Relaxed point defects in Bi2W2O9 (Pbcn)

Each is one defect in a periodic cell, named by the atoms that it adds and removes. Nearby atoms may have rearranged, and its site needn't be the most stable one. Unless it was free, the lattice is the bulk crystal's, which may come from another functional.

One Bi vacancy (Bi31O144W32, charge -3), loosely relaxed in r2SCAN:
207
Lattice="0 0 10.9158 0 -10.8713 5.4579 23.8416 0 0" pbc="T T T"
O 5.92 -0.009 0.454
Bi 19.159 -1.488 0.754
W 13.77 -1.389 0.911
O 11.97 -1.667 1.347
O 15.567 -0.974 1.254
O 8.327 -1.044 1.489
W 10.103 -1.371 1.805
Bi 4.68 -1.487 1.919
O 17.865 -2.67 2.266
O 22.237 -2.469 2.319
O 21.711 -5.256 2.729
O 9.915 -2.89 2.747
O 14.059 -2.539 2.704
O 2.013 -0.176 2.773
O 10.432 -5.667 3.14
O 1.507 -2.932 3.136
O 10.386 -0.217 3.124
O 5.936 -0.08 3.144
O 5.923 -5.477 3.162
O 5.948 -2.784 3.174
Bi 16.607 -6.689 3.477
Bi 19.163 -3.968 3.479
Bi 16.607 -1.239 3.481
W 13.768 -4.053 3.641
W 22.008 -6.774 3.659
W 21.99 -1.338 3.658
O 20.206 -7.181 3.975
O 15.562 -4.47 3.962
O 20.187 -1.751 3.976
O 23.809 -6.482 4.142
O 8.348 -4.411 4.145
O 11.97 -3.752 4.124
O 23.783 -1.04 4.125
O 3.592 -7.149 4.181
O 3.58 -1.715 4.207
W 10.106 -4.05 4.528
W 1.807 -1.339 4.549
W 1.833 -6.772 4.564
Bi 4.688 -9.331 4.745
Bi 7.194 -6.706 4.703
Bi 4.689 -4.007 4.695
Bi 7.198 -1.229 4.656
O 17.877 -8.216 4.994
O 13.522 -5.678 5.045
O 17.893 -5.502 4.993
O 17.864 -2.782 4.994
O 13.526 -0.234 5.043
O 17.896 -0.063 4.995
O 22.241 -8.401 5.052
O 22.235 -2.964 5.059
O 14.052 -8.332 5.435
O 21.695 -5.617 5.45
O 14.087 -2.886 5.425
O 21.664 -0.179 5.445
O 2.006 -10.718 5.49
O 9.812 -8.001 5.504
O 2.087 -5.275 5.524
O 9.85 -2.549 5.486
O 6.121 -8.222 5.839
O 6.027 -5.291 5.828
O 10.336 -5.224 5.848
O 10.362 -10.651 5.852
O 1.594 -7.952 5.868
O 5.912 -2.611 5.905
O 1.545 -2.509 5.857
Bi 16.616 -9.637 6.216
Bi 19.173 -6.927 6.209
Bi 16.611 -4.208 6.212
Bi 19.163 -1.49 6.206
W 22.019 -9.546 6.39
W 13.762 -6.826 6.375
W 22.007 -4.114 6.393
W 13.77 -1.388 6.371
O 20.205 -9.132 6.72
O 15.558 -6.426 6.702
O 20.199 -3.702 6.717
O 15.563 -0.966 6.714
O 23.812 -9.8 6.847
O 11.936 -7.115 6.812
O 23.814 -4.411 6.833
O 11.968 -1.696 6.809
O 3.631 -9.316 6.927
O 8.34 -0.967 6.946
O 8.306 -6.419 6.991
O 3.592 -3.647 6.99
W 1.87 -9.524 7.281
W 10.094 -6.814 7.276
W 1.838 -4.119 7.299
W 10.112 -1.371 7.263
Bi 7.17 -9.532 7.371
Bi 7.179 -4.217 7.38
Bi 4.649 -1.411 7.388
O 17.898 -10.82 7.72
O 17.875 -8.107 7.719
O 17.894 -5.392 7.721
O 17.865 -2.675 7.721
O 13.517 -10.623 7.765
O 22.236 -7.902 7.77
O 13.515 -5.194 7.761
O 22.24 -2.473 7.775
O 21.7 -10.69 8.184
O 9.837 -8.322 8.232
O 14.045 -7.967 8.166
O 21.695 -5.248 8.183
O 9.885 -2.882 8.208
O 14.073 -2.54 8.16
O 2.037 -0.163 8.209
O 2.095 -5.595 8.283
O 1.655 -8.35 8.61
O 10.384 -5.664 8.592
O 1.517 -2.949 8.596
O 5.927 -2.705 8.614
O 10.405 -0.231 8.589
O 5.951 -0.014 8.624
O 5.972 -5.366 8.714
O 6.13 -8.268 8.764
Bi 19.188 -9.387 8.929
Bi 16.613 -6.688 8.946
Bi 19.166 -3.968 8.934
Bi 16.607 -1.248 8.938
W 13.766 -9.486 9.099
W 22.014 -6.767 9.111
W 13.775 -4.055 9.094
W 21.987 -1.336 9.111
O 15.567 -9.888 9.417
O 20.195 -7.187 9.445
O 15.571 -4.47 9.419
O 20.187 -1.747 9.436
O 23.793 -6.493 9.548
O 11.974 -3.759 9.544
O 23.79 -1.047 9.549
O 11.959 -9.184 9.55
O 3.586 -1.692 9.641
O 8.354 -9.944 9.735
O 8.348 -4.39 9.685
W 10.109 -9.498 10.015
Bi 4.719 -9.309 10.009
O 3.628 -7.147 9.974
W 1.858 -6.786 10.037
Bi 7.14 -6.707 9.993
Bi 4.717 -4.047 10.021
W 10.113 -4.048 10
W 1.809 -1.34 9.986
Bi 7.186 -1.257 10.11
O 17.874 -8.213 10.447
O 17.893 -5.5 10.449
O 22.235 -8.404 10.51
O 13.529 -5.672 10.501
O 22.224 -2.959 10.511
O 17.867 -2.781 10.452
O 13.53 -0.236 10.498
O 17.89 -0.063 10.451
O 14.072 -8.328 10.887
O 21.685 -5.615 10.904
O 14.082 -2.89 10.881
O 9.897 -2.541 10.945
O 21.705 -0.181 10.907
O 2.045 -10.711 10.965
O 9.837 -7.997 10.969
O 2.009 -5.264 10.988
O 5.953 -10.773 11.337
O 10.435 -10.648 11.328
O 1.45 -7.942 11.337
O 10.373 -5.22 11.316
O 5.952 -2.71 11.333
O 1.57 -2.509 11.308
O 5.953 -8.081 11.387
O 5.913 -5.408 11.375
Bi 16.617 -9.634 11.669
Bi 19.18 -6.925 11.653
Bi 16.608 -4.207 11.672
W 21.993 -9.548 11.842
W 13.759 -6.826 11.83
W 21.992 -4.109 11.843
O 20.193 -9.118 12.183
O 15.559 -6.416 12.177
O 20.188 -3.702 12.184
O 23.777 -9.861 12.296
O 11.958 -7.12 12.261
O 23.784 -4.382 12.29
O 3.566 -9.122 12.415
O 8.328 -6.405 12.482
O 3.591 -3.732 12.472
W 1.801 -9.509 12.73
W 10.096 -6.803 12.736
W 1.812 -4.091 12.742
Bi 7.194 -9.568 12.834
Bi 4.664 -6.881 12.812
Bi 7.202 -4.208 12.838
O 17.897 -10.824 13.18
O 13.502 -10.626 13.226
O 17.871 -8.108 13.179
O 22.257 -7.906 13.236
O 17.889 -5.385 13.181
O 13.504 -5.189 13.225
O 21.678 -10.691 13.64
O 14.043 -7.972 13.627
O 9.865 -8.324 13.679
O 2.021 -5.601 13.701
O 1.513 -8.379 14.065
O 5.948 -8.161 14.063
Bi 19.172 -9.399 14.392
W 13.761 -9.489 14.559
O 15.559 -9.887 14.873
O 11.948 -9.189 15.027
O 8.332 -9.907 15.103
W 10.095 -9.492 15.448

One Bi vacancy (Bi31O144W32, charge -2, atomic moments summing to 0.9 μB), loosely relaxed in r2SCAN:
207
Lattice="0 0 10.9158 0 -10.8713 5.4579 23.8416 0 0" pbc="T T T"
O 5.936 -0.001 0.463
Bi 19.161 -1.486 0.754
W 13.762 -1.39 0.905
O 11.949 -1.68 1.325
O 15.555 -0.977 1.252
O 8.319 -1.031 1.488
W 10.101 -1.377 1.8
Bi 4.669 -1.463 1.938
O 17.868 -2.672 2.263
O 22.247 -2.473 2.323
O 21.728 -5.259 2.73
O 9.89 -2.893 2.742
O 14.036 -2.545 2.697
O 2.026 -0.178 2.77
O 10.394 -5.675 3.123
O 1.522 -2.932 3.133
O 10.392 -0.227 3.116
O 5.922 -5.466 3.176
O 5.947 -2.757 3.187
O 5.933 -0.036 3.154
Bi 16.61 -6.694 3.479
Bi 19.166 -3.97 3.479
Bi 16.605 -1.243 3.483
W 13.759 -4.058 3.637
W 22.015 -6.777 3.659
W 21.998 -1.339 3.659
O 20.215 -7.183 3.969
O 15.551 -4.466 3.951
O 20.194 -1.748 3.975
O 23.828 -6.483 4.14
O 8.331 -4.419 4.142
O 11.947 -3.758 4.115
O 23.796 -1.04 4.128
O 3.608 -7.149 4.169
O 3.592 -1.717 4.201
W 10.098 -4.049 4.525
W 1.815 -1.334 4.547
W 1.839 -6.77 4.559
Bi 7.192 -6.693 4.742
Bi 4.676 -3.987 4.719
Bi 7.197 -1.219 4.67
Bi 4.696 -9.33 4.777
O 17.881 -8.218 4.991
O 13.517 -5.674 5.046
O 17.893 -5.505 4.991
O 17.867 -2.785 4.991
O 13.51 -0.235 5.045
O 17.892 -0.067 4.992
O 22.249 -8.4 5.053
O 22.24 -2.965 5.06
O 14.042 -8.333 5.424
O 21.709 -5.621 5.449
O 14.064 -2.887 5.42
O 21.679 -0.181 5.447
O 2.023 -10.719 5.488
O 9.794 -8.001 5.492
O 2.103 -5.276 5.52
O 9.823 -2.555 5.488
O 10.346 -10.653 5.843
O 10.328 -5.227 5.837
O 6.125 -8.216 5.879
O 1.617 -7.955 5.861
O 6.012 -5.283 5.853
O 5.917 -2.602 5.921
O 1.558 -2.505 5.853
Bi 16.617 -9.636 6.217
Bi 19.178 -6.929 6.208
Bi 16.612 -4.211 6.213
Bi 19.166 -1.493 6.203
W 22.027 -9.547 6.389
W 13.758 -6.83 6.369
W 22.011 -4.117 6.392
W 13.756 -1.39 6.369
O 20.212 -9.14 6.717
O 15.553 -6.432 6.7
O 20.204 -3.708 6.714
O 15.547 -0.973 6.709
O 23.825 -9.798 6.843
O 11.928 -7.121 6.797
O 23.825 -4.409 6.83
O 11.942 -1.703 6.813
O 3.644 -9.317 6.938
O 8.324 -0.962 6.948
O 8.305 -6.412 6.987
O 3.599 -3.643 6.983
W 1.876 -9.525 7.281
W 10.095 -6.818 7.267
W 1.841 -4.12 7.296
W 10.097 -1.384 7.267
Bi 7.219 -9.556 7.366
Bi 7.167 -4.207 7.387
Bi 4.64 -1.409 7.404
O 17.895 -10.822 7.718
O 17.88 -8.111 7.717
O 17.895 -5.396 7.719
O 17.866 -2.68 7.719
O 13.499 -10.633 7.765
O 22.241 -7.905 7.771
O 13.507 -5.201 7.764
O 22.242 -2.476 7.777
O 21.715 -10.692 8.184
O 9.829 -8.33 8.214
O 14.031 -7.975 8.159
O 21.707 -5.25 8.184
O 9.833 -2.895 8.219
O 14.055 -2.545 8.156
O 2.07 -0.16 8.208
O 2.102 -5.593 8.279
O 1.66 -8.353 8.607
O 10.398 -5.674 8.583
O 1.529 -2.947 8.591
O 5.921 -2.709 8.624
O 10.389 -0.241 8.588
O 5.948 -0.02 8.636
O 5.954 -5.361 8.739
O 6.208 -8.223 8.8
Bi 19.193 -9.393 8.928
Bi 16.617 -6.696 8.946
Bi 19.169 -3.973 8.933
Bi 16.608 -1.253 8.938
W 13.755 -9.492 9.094
W 22.025 -6.769 9.111
W 13.778 -4.06 9.091
W 21.99 -1.337 9.11
O 15.554 -9.894 9.412
O 20.205 -7.191 9.45
O 15.567 -4.468 9.409
O 20.191 -1.743 9.435
O 23.807 -6.496 9.546
O 11.96 -3.755 9.545
O 23.803 -1.044 9.539
O 11.945 -9.187 9.554
O 3.595 -1.714 9.649
O 8.349 -9.959 9.695
O 8.347 -4.504 9.702
W 10.101 -9.504 10.003
Bi 4.747 -9.29 10.047
O 3.638 -7.154 9.956
W 1.868 -6.786 10.031
W 10.13 -4.063 9.994
W 1.806 -1.337 9.984
Bi 7.103 -6.617 10.061
Bi 4.68 -3.988 10.055
Bi 7.191 -1.255 10.12
O 17.878 -8.217 10.445
O 17.893 -5.501 10.447
O 17.888 -0.065 10.449
O 22.249 -8.406 10.513
O 13.52 -5.668 10.504
O 22.233 -2.957 10.513
O 17.871 -2.782 10.451
O 13.519 -0.232 10.498
O 14.058 -8.325 10.88
O 9.796 -7.992 10.935
O 21.7 -5.615 10.906
O 14.071 -2.889 10.873
O 9.849 -2.566 10.937
O 21.721 -0.183 10.906
O 2.074 -10.705 10.959
O 2.032 -5.264 10.981
O 5.95 -10.75 11.346
O 10.404 -10.647 11.326
O 1.468 -7.94 11.333
O 10.402 -5.221 11.311
O 5.944 -2.693 11.345
O 1.562 -2.505 11.302
O 5.98 -8.042 11.403
O 5.891 -5.379 11.394
Bi 19.187 -6.928 11.649
Bi 16.616 -9.636 11.67
Bi 16.615 -4.204 11.677
W 22.004 -9.549 11.843
W 13.754 -6.827 11.827
W 21.999 -4.108 11.843
O 20.205 -9.118 12.181
O 11.934 -7.136 12.25
O 15.547 -6.421 12.172
O 20.198 -3.705 12.184
O 23.798 -9.864 12.297
O 23.8 -4.384 12.288
O 3.585 -9.111 12.403
O 8.323 -6.387 12.394
O 3.593 -3.705 12.441
W 1.814 -9.51 12.725
W 10.095 -6.811 12.714
W 1.815 -4.088 12.736
Bi 7.219 -9.58 12.883
Bi 4.649 -6.885 12.874
Bi 7.202 -4.178 12.879
O 17.895 -10.828 13.177
O 13.487 -10.633 13.226
O 17.874 -8.111 13.176
O 22.271 -7.91 13.239
O 17.888 -5.386 13.181
O 13.485 -5.2 13.226
O 21.69 -10.691 13.64
O 14.024 -7.975 13.62
O 9.825 -8.324 13.659
O 2.052 -5.595 13.695
O 1.533 -8.378 14.058
O 5.958 -8.162 14.085
Bi 19.174 -9.403 14.389
W 13.755 -9.493 14.553
O 15.55 -9.887 14.861
O 11.928 -9.187 15.014
O 8.319 -9.913 15.092
W 10.091 -9.491 15.441

One W vacancy (Bi32O144W31, charge -6), loosely relaxed in r2SCAN:
207
Lattice="0 0 10.9158 0 -10.8713 5.4579 23.8416 0 0" pbc="T T T"
W 13.761 -1.381 0.927
O 15.553 -0.964 1.263
O 11.958 -1.664 1.363
O 8.314 -1.016 1.557
W 10.086 -1.365 1.826
Bi 4.462 -1.45 2.085
O 17.876 -2.666 2.282
O 22.227 -2.489 2.348
O 21.669 -5.28 2.719
O 14.047 -2.527 2.721
O 9.901 -2.886 2.769
O 2.289 -0.528 2.783
O 1.591 -3.047 3.052
O 10.396 -0.218 3.148
O 10.409 -5.662 3.153
O 5.911 -5.466 3.158
O 5.959 -2.764 3.207
O 5.902 -0.03 3.205
Bi 16.64 -6.682 3.515
Bi 19.197 -3.962 3.48
Bi 16.638 -1.239 3.511
W 22.02 -6.789 3.681
W 13.765 -4.047 3.651
W 21.994 -1.33 3.666
O 20.183 -7.193 3.99
O 23.82 -6.428 4.025
O 15.556 -4.455 3.963
O 20.177 -1.752 4.001
O 11.965 -3.755 4.126
O 23.782 -1.068 4.094
O 3.659 -7.165 4.219
O 8.337 -4.398 4.201
O 3.746 -1.835 4.314
W 1.859 -1.302 4.314
W 1.841 -6.769 4.515
W 10.096 -4.056 4.546
Bi 7.163 -6.711 4.605
Bi 7.155 -1.256 4.645
Bi 4.614 -3.964 4.709
O 17.881 -8.217 5.001
O 13.523 -5.673 5.05
O 17.892 -5.501 5
O 17.876 -2.779 5.009
O 17.875 -0.081 5.025
Bi 4.357 -9.408 5.059
O 22.28 -8.31 5.086
O 22.215 -2.921 5.091
O 13.521 -0.237 5.052
O 14.055 -8.328 5.446
O 21.667 -5.583 5.421
O 2.122 -5.236 5.431
O 14.07 -2.887 5.443
O 21.683 -0.151 5.422
O 9.842 -7.999 5.524
O 9.869 -2.555 5.51
O 1.561 -7.857 5.803
O 1.637 -2.619 5.761
O 5.886 -10.869 5.89
O 10.347 -10.663 5.866
O 6.041 -8.059 5.903
O 5.987 -5.355 5.875
O 10.352 -5.226 5.865
O 5.97 -2.672 5.923
Bi 16.633 -9.633 6.244
Bi 19.247 -6.977 6.207
Bi 16.64 -4.216 6.234
Bi 19.183 -1.482 6.208
W 22.115 -9.549 6.4
W 13.764 -6.82 6.385
W 22.005 -4.102 6.401
W 13.764 -1.385 6.387
O 15.555 -6.419 6.719
O 20.178 -3.664 6.746
O 15.548 -0.971 6.737
O 23.72 -10.001 6.761
O 20.14 -9.063 6.781
O 11.954 -7.106 6.821
O 23.772 -4.427 6.788
O 11.957 -1.676 6.829
O 8.332 -6.43 7.02
O 3.685 -3.723 7.003
O 8.324 -1.03 6.967
O 4.08 -9.145 7.145
W 1.835 -3.99 7.146
Bi 7.088 -9.603 7.32
W 10.095 -6.807 7.294
W 10.09 -1.378 7.28
Bi 7.162 -4.196 7.372
Bi 4.605 -1.479 7.394
Bi 4.537 -7.006 7.458
O 17.905 -10.819 7.728
O 17.857 -8.09 7.731
O 17.867 -2.657 7.732
O 13.5 -10.612 7.774
O 22.294 -7.913 7.825
O 17.892 -5.368 7.752
O 13.509 -5.181 7.775
O 22.252 -2.486 7.839
O 2.062 -0.182 8.121
O 21.639 -10.698 8.174
O 9.879 -8.325 8.242
O 14.038 -7.962 8.183
O 2.045 -5.516 8.168
O 21.66 -5.253 8.159
O 9.885 -2.892 8.235
O 14.046 -2.528 8.184
O 1.476 -2.876 8.482
O 10.406 -5.66 8.615
O 5.929 -2.772 8.624
O 10.37 -0.222 8.601
O 5.922 -0.104 8.588
O 1.559 -8.175 8.659
O 6.036 -8.145 8.69
O 5.965 -5.475 8.659
Bi 19.275 -9.367 8.843
Bi 19.202 -3.947 8.92
Bi 16.638 -6.685 8.974
Bi 16.622 -1.238 8.959
W 13.76 -9.482 9.115
W 22.024 -6.74 9.129
W 13.771 -4.049 9.115
W 21.998 -1.302 9.147
O 15.556 -9.884 9.426
O 20.185 -7.19 9.436
O 15.559 -4.443 9.439
O 20.173 -1.751 9.423
O 3.595 -1.872 9.547
O 11.958 -9.191 9.589
O 23.742 -6.342 9.648
O 11.965 -3.751 9.583
O 23.79 -0.979 9.59
O 8.33 -9.879 9.693
O 3.728 -7.041 9.689
O 8.34 -4.422 9.701
W 1.813 -6.918 9.789
W 1.831 -1.34 9.944
W 10.087 -9.495 10.013
W 10.104 -4.05 10.017
Bi 4.636 -9.382 10.063
Bi 7.176 -6.693 10.103
Bi 4.572 -4.031 10.144
Bi 7.09 -1.303 10.077
O 22.228 -8.354 10.534
O 17.862 -8.189 10.463
O 13.521 -5.673 10.509
O 17.902 -5.486 10.472
O 17.875 -2.765 10.464
O 13.516 -0.237 10.506
O 17.899 -0.054 10.462
O 22.219 -2.92 10.562
O 21.573 -0.122 10.839
O 2.072 -10.736 10.883
O 14.069 -8.323 10.904
O 21.604 -5.581 10.897
O 2.118 -5.143 10.919
O 14.067 -2.886 10.904
O 9.843 -7.994 10.978
O 9.861 -2.551 10.975
O 5.907 -10.813 11.328
O 10.369 -10.659 11.33
O 5.959 -8.13 11.349
O 1.635 -7.912 11.306
O 10.379 -5.219 11.332
O 5.933 -2.724 11.333
O 1.569 -2.47 11.284
O 5.917 -5.424 11.387
Bi 19.196 -6.928 11.645
Bi 16.641 -9.618 11.679
Bi 16.642 -4.184 11.7
Bi 19.208 -1.476 11.652
W 22.006 -9.533 11.844
W 13.764 -6.819 11.846
W 21.996 -4.108 11.869
O 23.805 -9.814 12.24
O 20.192 -9.124 12.186
O 15.551 -6.408 12.187
O 20.171 -3.671 12.215
O 11.955 -7.116 12.278
O 23.767 -4.424 12.272
O 3.654 -9.189 12.355
O 3.676 -3.662 12.414
O 8.334 -6.416 12.46
W 1.854 -9.524 12.638
W 1.872 -4.211 12.576
W 10.095 -6.805 12.745
Bi 7.126 -4.131 12.811
Bi 7.127 -9.608 12.862
Bi 4.641 -6.94 12.883
O 17.896 -10.808 13.202
O 13.493 -10.614 13.231
O 17.883 -8.103 13.198
O 17.901 -5.38 13.194
O 13.495 -5.179 13.228
O 22.241 -7.933 13.259
O 21.705 -10.696 13.603
O 14.035 -7.963 13.644
O 2.139 -5.687 13.563
O 9.866 -8.32 13.696
O 1.602 -8.406 13.999
O 6.008 -8.144 14.06
Bi 19.199 -9.391 14.406
W 13.755 -9.485 14.572
O 15.548 -9.887 14.887
O 11.944 -9.197 15.039
O 8.313 -9.861 15.143
W 10.077 -9.492 15.465
O 2.313 -10.757 16.253

One W vacancy (Bi32O144W31, charge -5, atomic moments summing to 0.8 μB), loosely relaxed in r2SCAN:
207
Lattice="0 0 10.9158 0 -10.8713 5.4579 23.8416 0 0" pbc="T T T"
W 13.746 -1.387 0.929
O 15.538 -0.977 1.261
O 11.932 -1.678 1.364
O 8.3 -0.996 1.552
W 10.072 -1.38 1.829
Bi 4.51 -1.459 2.061
O 17.882 -2.672 2.277
O 22.237 -2.493 2.354
O 21.686 -5.285 2.719
O 14.024 -2.535 2.721
O 9.844 -2.898 2.775
O 2.327 -0.463 2.799
O 1.624 -3.013 3.05
O 10.401 -5.676 3.149
O 10.383 -0.236 3.15
O 5.932 -5.487 3.176
O 5.971 -2.762 3.211
O 5.906 -0.013 3.2
Bi 16.637 -6.684 3.51
Bi 19.199 -3.969 3.481
Bi 16.639 -1.247 3.508
W 22.023 -6.793 3.684
W 13.752 -4.055 3.652
W 22.007 -1.334 3.67
O 20.186 -7.188 3.983
O 23.829 -6.433 4.039
O 15.542 -4.456 3.956
O 20.193 -1.76 4.004
O 11.937 -3.759 4.122
O 23.805 -1.065 4.093
O 3.655 -7.196 4.19
O 8.323 -4.486 4.223
O 3.759 -1.829 4.319
W 1.88 -1.274 4.298
W 1.837 -6.774 4.525
W 10.085 -4.072 4.549
Bi 7.127 -6.696 4.661
Bi 4.588 -3.937 4.721
Bi 7.153 -1.243 4.654
Bi 4.472 -9.403 4.813
O 17.878 -8.222 4.997
O 17.889 -5.505 4.994
O 17.882 -2.785 5.005
O 17.873 -0.088 5.02
O 22.275 -8.313 5.088
O 13.512 -5.671 5.054
O 22.235 -2.919 5.102
O 13.514 -0.236 5.055
O 14.05 -8.328 5.438
O 21.676 -5.58 5.424
O 2.151 -5.241 5.43
O 14.049 -2.891 5.44
O 21.694 -0.15 5.423
O 9.832 -7.999 5.51
O 9.817 -2.573 5.506
O 1.574 -7.853 5.821
O 1.659 -2.611 5.769
O 5.893 -10.835 5.894
O 10.333 -10.665 5.867
O 5.946 -5.38 5.93
O 10.362 -5.227 5.874
O 5.981 -2.681 5.923
O 5.917 -8.109 5.957
Bi 16.631 -9.64 6.238
Bi 19.246 -6.985 6.205
Bi 16.643 -4.219 6.233
Bi 19.187 -1.485 6.206
W 22.121 -9.555 6.401
W 13.757 -6.825 6.383
W 22.017 -4.103 6.405
W 13.749 -1.39 6.386
O 15.547 -6.421 6.717
O 20.195 -3.664 6.749
O 15.535 -0.982 6.734
O 23.73 -9.994 6.762
O 20.141 -9.071 6.778
O 11.945 -7.117 6.819
O 23.792 -4.434 6.796
O 11.929 -1.681 6.812
O 4.03 -9.13 7.042
O 8.321 -6.44 6.994
O 3.709 -3.73 6.997
O 8.302 -1.017 6.974
W 1.833 -3.966 7.139
W 10.09 -6.815 7.286
W 10.075 -1.382 7.278
Bi 7.12 -9.605 7.356
Bi 7.176 -4.165 7.39
Bi 4.598 -1.505 7.411
Bi 4.546 -6.841 7.506
O 17.902 -10.825 7.723
O 17.855 -8.095 7.726
O 17.891 -5.371 7.746
O 17.871 -2.662 7.726
O 13.485 -10.624 7.777
O 22.291 -7.923 7.824
O 13.498 -5.191 7.78
O 22.272 -2.49 7.845
O 2.089 -0.167 8.12
O 21.649 -10.705 8.176
O 9.865 -8.336 8.226
O 14.03 -7.973 8.177
O 2.086 -5.499 8.171
O 21.678 -5.258 8.163
O 9.856 -2.897 8.23
O 14.019 -2.533 8.18
O 1.502 -2.86 8.486
O 1.708 -8.171 8.649
O 10.383 -5.672 8.611
O 5.952 -2.762 8.633
O 10.36 -0.233 8.6
O 5.9 -0.078 8.619
O 5.981 -8.149 8.663
O 5.961 -5.469 8.655
Bi 19.275 -9.371 8.838
Bi 19.206 -3.949 8.92
Bi 16.637 -6.687 8.968
Bi 16.619 -1.245 8.953
W 13.753 -9.49 9.113
W 22.034 -6.749 9.127
W 13.757 -4.054 9.115
W 22.013 -1.305 9.149
O 15.547 -9.894 9.417
O 20.197 -7.188 9.433
O 15.548 -4.439 9.431
O 20.188 -1.757 9.419
O 11.943 -9.197 9.584
O 23.774 -6.371 9.62
O 11.941 -3.758 9.579
O 3.616 -1.856 9.553
O 23.809 -0.97 9.593
O 8.316 -9.873 9.664
O 3.769 -6.966 9.746
O 8.321 -4.443 9.686
W 1.838 -6.898 9.788
W 10.081 -9.496 10.004
W 10.09 -4.056 10.013
W 1.846 -1.309 9.954
Bi 4.632 -9.358 10.106
Bi 7.176 -6.688 10.121
Bi 7.103 -1.295 10.105
Bi 4.55 -4.012 10.196
O 22.234 -8.354 10.539
O 17.862 -8.194 10.459
O 13.514 -5.672 10.511
O 17.897 -5.49 10.468
O 17.879 -2.77 10.459
O 13.503 -0.239 10.512
O 17.895 -0.061 10.456
O 22.233 -2.919 10.567
O 21.584 -0.13 10.842
O 2.095 -10.727 10.893
O 14.063 -8.325 10.896
O 21.639 -5.585 10.896
O 2.138 -5.118 10.922
O 14.044 -2.891 10.903
O 9.828 -7.997 10.965
O 9.826 -2.56 10.974
O 5.908 -10.801 11.339
O 10.339 -10.664 11.322
O 1.64 -7.898 11.298
O 10.358 -5.223 11.328
O 1.594 -2.438 11.297
O 5.969 -8.119 11.371
O 5.938 -5.404 11.392
O 5.943 -2.701 11.361
Bi 19.192 -6.931 11.645
Bi 19.211 -1.478 11.649
Bi 16.64 -9.624 11.673
Bi 16.641 -4.186 11.696
W 22.009 -9.533 11.846
W 13.757 -6.823 11.842
W 22.006 -4.109 11.869
O 23.817 -9.814 12.237
O 20.197 -9.129 12.185
O 15.542 -6.409 12.186
O 20.185 -3.679 12.208
O 11.942 -7.124 12.267
O 23.787 -4.41 12.283
O 3.66 -9.154 12.372
O 3.696 -3.658 12.412
O 8.323 -6.431 12.451
W 1.849 -9.515 12.637
W 1.872 -4.197 12.581
W 10.09 -6.818 12.741
Bi 7.149 -4.146 12.838
Bi 7.137 -9.615 12.871
Bi 4.625 -6.915 12.884
O 17.891 -10.811 13.198
O 13.479 -10.627 13.235
O 17.881 -8.107 13.193
O 17.897 -5.384 13.188
O 13.48 -5.19 13.234
O 22.248 -7.939 13.264
O 21.717 -10.701 13.604
O 14.026 -7.975 13.635
O 2.151 -5.665 13.571
O 9.856 -8.334 13.685
O 1.59 -8.402 13.999
O 5.959 -8.184 14.092
Bi 19.198 -9.395 14.404
W 13.746 -9.492 14.569
O 15.538 -9.899 14.884
O 11.934 -9.203 15.037
O 8.302 -9.865 15.139
W 10.072 -9.498 15.464
O 2.351 -10.722 16.234
